Relaxed crystal structures

NaNi4P3 (P4/mmm), relaxed in r2SCAN:
{"group": "P4/mmm", "cell": {"a": 3.784, "c": 7.146}, "sites": [["Na", "1a", 0, 0, 0], ["Ni", "4i", 0, 0.5, 0.3217], ["P", "1b", 0, 0, 0.5], ["P", "2h", 0.5, 0.5, 0.158]]}

Zr6Ni20P13 (P-6), relaxed in r2SCAN:
{"group": "P-6", "cell": {"a": 12.396, "c": 3.623}, "sites": [["Zr", "3j", 0.4733, 0.1913, 0], ["Zr", "3k", 0.5259, 0.8088, 0.5], ["Ni", "1f", "2/3", "1/3", 0.5], ["Ni", "1c", "1/3", "2/3", 0], ["Ni", "3j", 0.4386, 0.4182, 0], ["Ni", "3k", 0.5645, 0.5856, 0.5], ["Ni", "3j", 0.1984, 0.0938, 0], ["Ni", "3k", 0.8411, 0.9221, 0.5], ["Ni", "3j", 0.2443, 0.9205, 0], ["Ni", "3k", 0.7489, 0.0718, 0.5], ["P", "3k", 0.2845, 0.0522, 0.5], ["P", "3j", 0.7133, 0.9474, 0], ["P", "3k", 0.5267, 0.3867, 0.5], ["P", "3j", 0.4743, 0.6139, 0], ["P", "1a", 0, 0, 0]]}
